Relaxed structures from a DFT study of cyclo[CH2CH2CHCHCH] adsorbed on Ru/Si-terminated CsCl-type RuSi(110)

They can include metastable forms and reference structures, such as a clean host or a free molecule. Learned potentials proposed many of the starting structures, and made any amorphous part.

A slab (C5H7Ru32Si32), relaxed in rev-vdW-DF2 with the first 32 atoms held:
76
Lattice="10.1525 0 0 -3.3842 9.5719 0 0 0 22.5" pbc="T T F"
Ru 0.846 1.196 6
Si 3.384 1.196 6
Ru 5.922 1.196 6
Si 8.46 1.196 6
Si 0 3.59 6
Ru 2.538 3.59 6
Si 5.076 3.59 6
Ru 7.614 3.59 6
Ru -0.846 5.982 6
Si 1.692 5.982 6
Ru 4.23 5.982 6
Si 6.768 5.982 6
Si -1.692 8.375 6
Ru 0.846 8.375 6
Si 3.384 8.375 6
Ru 5.922 8.375 6
Si 0 0 8.072
Ru 2.538 0 8.072
Si 5.076 0 8.072
Ru 7.614 0 8.072
Ru -0.846 2.393 8.072
Si 1.692 2.393 8.072
Ru 4.23 2.393 8.072
Si 6.768 2.393 8.072
Si -1.692 4.786 8.072
Ru 0.846 4.786 8.072
Si 3.384 4.786 8.072
Ru 5.922 4.786 8.072
Ru -2.538 7.179 8.072
Si 0 7.179 8.072
Ru 2.538 7.179 8.072
Si 5.076 7.179 8.072
Ru 0.811 1.223 10.123
Ru 5.943 1.175 10.11
Ru 2.536 3.583 10.091
Ru 7.656 3.561 10.127
Ru -0.848 5.974 10.09
Ru 4.229 5.986 10.085
Ru 0.85 8.375 10.084
Ru 5.893 8.396 10.108
Si 3.387 1.195 10.177
Si 8.461 1.196 10.244
Si 0.007 3.604 10.207
Si 5.059 3.597 10.182
Si 1.693 5.984 10.168
Si 6.765 5.985 10.173
Si -1.681 8.366 10.182
Si 3.37 8.356 10.185
Ru 2.561 0.005 12.117
Ru 4.211 2.383 12.129
Si 6.702 2.437 12.139
Ru 0.867 4.817 12.123
Ru 5.928 4.81 12.116
Ru 2.534 7.173 12.121
Ru 7.604 7.16 12.117
Si -3.34 9.53 12.157
Ru 7.627 0.024 12.252
Ru -0.823 2.373 12.309
Si 1.693 2.401 12.265
Si -1.679 4.788 12.273
Si 3.407 4.783 12.276
Si -0.016 7.191 12.28
Si 5.066 7.189 12.29
Si 1.698 9.562 12.288
C 7.952 0.448 14.419
C 8.251 1.893 14.359
H 7.469 2.642 14.518
H 1.031 0.586 14.633
C -0.529 2.157 14.581
H 6.118 8.445 14.743
H 6.975 0.204 14.853
H -0.191 3.144 14.902
C 0.12 0.911 15.167
C 5.769 9.401 15.164
H 0.444 1.135 16.198
H 5.458 9.186 16.201

A slab (C5H7Ru32Si32), relaxed in rev-vdW-DF2 with the first 32 atoms held:
76
Lattice="10.1525 0 0 -3.3842 9.5719 0 0 0 22.5" pbc="T T F"
Ru 0.846 1.196 6
Si 3.384 1.196 6
Ru 5.922 1.196 6
Si 8.46 1.196 6
Si 0 3.59 6
Ru 2.538 3.59 6
Si 5.076 3.59 6
Ru 7.614 3.59 6
Ru -0.846 5.982 6
Si 1.692 5.982 6
Ru 4.23 5.982 6
Si 6.768 5.982 6
Si -1.692 8.375 6
Ru 0.846 8.375 6
Si 3.384 8.375 6
Ru 5.922 8.375 6
Si 0 0 8.072
Ru 2.538 0 8.072
Si 5.076 0 8.072
Ru 7.614 0 8.072
Ru -0.846 2.393 8.072
Si 1.692 2.393 8.072
Ru 4.23 2.393 8.072
Si 6.768 2.393 8.072
Si -1.692 4.786 8.072
Ru 0.846 4.786 8.072
Si 3.384 4.786 8.072
Ru 5.922 4.786 8.072
Ru -2.538 7.179 8.072
Si 0 7.179 8.072
Ru 2.538 7.179 8.072
Si 5.076 7.179 8.072
Ru 0.84 1.206 10.093
Ru 5.923 1.188 10.081
Ru 2.536 3.577 10.079
Ru 7.607 3.6 10.094
Ru -0.883 6.006 10.121
Ru 4.218 5.963 10.055
Ru 0.846 8.37 10.093
Ru 5.969 8.369 10.088
Si 3.379 1.198 10.166
Si 8.455 1.2 10.178
Si 0.004 3.58 10.182
Si 5.072 3.586 10.168
Si 1.703 5.98 10.173
Si 6.737 6.006 10.236
Si -1.69 8.373 10.208
Si 3.406 8.353 10.202
Ru 2.539 0.027 12.118
Ru 4.231 2.38 12.111
Ru 9.29 2.402 12.136
Ru 0.863 4.782 12.11
Ru 5.882 4.78 12.132
Ru 2.542 7.167 12.139
Ru 4.248 9.556 12.122
Si 5.081 0 12.248
Si -1.668 4.779 12.207
Si 3.387 4.803 12.244
Si 0.023 7.179 12.232
Si 6.741 9.556 12.175
Si 1.698 2.407 12.28
Si 6.764 2.383 12.27
Ru -2.525 7.152 12.305
Si 5.012 7.213 12.827
H 5.639 4.931 14.259
C 6.969 7.743 14.456
C -2.154 6.797 14.601
H -3.026 8.813 14.61
C 5.609 7.118 14.68
H -1.124 7.103 14.793
H 7.884 4.611 15.002
C 5.926 5.652 15.076
C 7.446 5.574 15.306
H 4.99 7.659 15.409
H 5.332 5.312 15.937
H 7.678 5.702 16.381

A slab (C5H7Ru32Si32), relaxed in rev-vdW-DF2 with the first 32 atoms held:
76
Lattice="10.1525 0 0 -3.3842 9.5719 0 0 0 22.5" pbc="T T F"
Ru 0.846 1.196 6
Si 3.384 1.196 6
Ru 5.922 1.196 6
Si 8.46 1.196 6
Si 0 3.59 6
Ru 2.538 3.59 6
Si 5.076 3.59 6
Ru 7.614 3.59 6
Ru -0.846 5.982 6
Si 1.692 5.982 6
Ru 4.23 5.982 6
Si 6.768 5.982 6
Si -1.692 8.375 6
Ru 0.846 8.375 6
Si 3.384 8.375 6
Ru 5.922 8.375 6
Si 0 0 8.072
Ru 2.538 0 8.072
Si 5.076 0 8.072
Ru 7.614 0 8.072
Ru -0.846 2.393 8.072
Si 1.692 2.393 8.072
Ru 4.23 2.393 8.072
Si 6.768 2.393 8.072
Si -1.692 4.786 8.072
Ru 0.846 4.786 8.072
Si 3.384 4.786 8.072
Ru 5.922 4.786 8.072
Ru -2.538 7.179 8.072
Si 0 7.179 8.072
Ru 2.538 7.179 8.072
Si 5.076 7.179 8.072
Ru 0.847 1.191 10.093
Ru 5.95 1.175 10.116
Ru 2.535 3.59 10.084
Ru 7.611 3.587 10.091
Ru -0.848 5.982 10.084
Ru 4.222 5.989 10.096
Ru 0.852 8.369 10.097
Ru 5.894 8.396 10.114
Si 3.381 1.195 10.184
Si 8.467 1.204 10.209
Si 0.001 3.591 10.172
Si 5.075 3.595 10.178
Si 1.689 5.978 10.18
Si 6.769 5.98 10.182
Si -1.689 8.378 10.182
Si 3.377 8.37 10.212
Ru -0.828 2.412 12.123
Ru 4.229 2.405 12.113
Ru 0.84 4.784 12.117
Ru 5.919 4.787 12.129
Ru -2.532 7.183 12.117
Ru -0.845 9.568 12.137
Si 5.061 0.003 12.248
Si 6.775 2.412 12.226
Ru 2.533 7.168 12.154
Si 5.086 7.18 12.229
Si 1.706 2.398 12.273
Si 3.383 4.778 12.269
Si 8.456 4.794 12.274
Si -0.006 7.181 12.264
Si -3.381 9.567 12.252
Ru 4.225 9.57 12.257
H 2.451 7.403 14.278
C 7.624 0.019 14.566
H 8.501 0.645 14.757
H 4.883 7.445 14.782
C 6.34 0.574 15.002
H 6.096 1.638 14.957
C 4.244 8.212 15.243
C 2.76 7.852 15.31
C 2.112 9.176 15.46
H 1.083 9.333 15.783
H 2.479 7.075 16.034
H 4.6 8.356 16.282
